Relaxed surfaces of CoNb4S8 (P63/mmc)

Miller indices refer to the conventional cell with roughly a = 6.7 Å, c = 12.0 Å. A slab's termination, or an adsorbate's site, needn't be the most stable one. Unless it was free, the lattice is the bulk crystal's, which may come from another functional.

A (0001) slab (4 Co, 16 Nb and 32 S atoms, net moment 1.6 μB), relaxed in RPBE:
52
Lattice="6.7372 0 0 0 11.6691 0 0 0 26.9347" pbc="T T F"
Co 0 11.664 7.764
S 0 3.899 8.842
S 3.369 9.716 8.823
S 1.695 0.977 8.86
S 5.042 0.977 8.86
S 3.369 3.89 8.882
S 1.676 6.814 8.879
S 5.061 6.814 8.879
S 0 9.703 8.855
Nb 0 5.798 10.449
Nb 3.369 5.843 10.407
Nb 1.745 8.771 10.442
Nb 4.992 8.771 10.442
Nb 3.369 11.592 10.445
Nb 1.645 2.954 10.45
Nb 5.092 2.954 10.45
Nb 0 11.661 10.464
S 1.68 0.966 11.997
S 5.057 0.966 11.997
S 0 3.892 12.023
S 3.369 3.919 12.001
S 1.704 6.8 12
S 5.033 6.8 12
S 0 9.722 11.996
S 3.369 9.723 12.029
Co 3.369 5.839 13.454
Co 0 11.664 13.481
S 0 1.916 14.934
S 3.369 1.943 14.912
S 1.689 4.869 14.937
S 5.049 4.869 14.937
S 0 7.781 14.905
S 3.369 7.782 14.939
S 1.665 10.704 14.934
S 5.072 10.704 14.934
Nb 3.369 0.036 16.485
Nb 1.724 2.88 16.484
Nb 5.013 2.88 16.484
Nb 3.369 5.843 16.47
Nb 0 5.911 16.49
Nb 1.623 8.732 16.493
Nb 5.114 8.732 16.493
Nb 0 11.66 16.528
S 0 1.945 18.052
S 3.369 1.936 18.092
S 1.673 4.858 18.075
S 5.064 4.858 18.075
S 0 7.788 18.112
S 3.369 7.801 18.079
S 1.692 10.69 18.055
S 5.045 10.69 18.055
Co 3.369 5.84 19.171

A (0001) slab with OH added as an adsorbate (4 Co, 1 H, 16 Nb, 1 O and 32 S atoms, net moment 1.6 μB), relaxed in RPBE with the first 27 atoms held:
54
Lattice="6.7372 0 0 0 11.6691 0 0 0 26.9347" pbc="T T F"
Co 0 11.664 6.514
S 1.695 0.977 7.61
S 5.042 0.977 7.61
S 0 3.899 7.592
S 3.369 3.89 7.632
S 1.676 6.814 7.629
S 5.061 6.814 7.629
S 0 9.703 7.605
S 3.369 9.716 7.573
Nb 1.645 2.954 9.2
Nb 5.092 2.954 9.2
Nb 0 5.798 9.199
Nb 3.369 5.843 9.157
Nb 1.745 8.771 9.192
Nb 4.992 8.771 9.192
Nb 3.369 11.592 9.195
Nb 0 11.661 9.214
S 1.68 0.966 10.747
S 5.057 0.966 10.747
S 0 9.722 10.746
S 0 3.892 10.773
S 3.369 3.919 10.751
S 1.704 6.8 10.75
S 5.033 6.8 10.75
S 3.369 9.723 10.779
Co 3.369 5.839 12.204
Co 0 11.664 12.231
S 3.367 1.942 13.669
S 6.735 1.916 13.696
S 1.687 4.871 13.688
S 5.046 4.872 13.689
S 3.368 7.779 13.688
S 6.736 7.781 13.663
S 1.662 10.703 13.694
S 5.073 10.704 13.692
Nb 3.368 0.039 15.244
Nb 1.73 2.889 15.243
Nb 5.002 2.89 15.243
Nb 3.366 5.842 15.238
Nb 0 5.916 15.252
Nb 1.624 8.722 15.252
Nb 5.111 8.725 15.251
Nb 6.735 11.659 15.291
S 3.367 1.937 16.848
S 6.735 1.956 16.805
S 1.693 4.872 16.825
S 5.039 4.877 16.822
S 3.37 7.776 16.825
S 1.696 10.686 16.812
S 5.039 10.686 16.812
S 6.735 7.79 16.869
Co 3.357 5.853 18.097
O 3.504 5.725 19.874
H 2.767 6.044 20.422
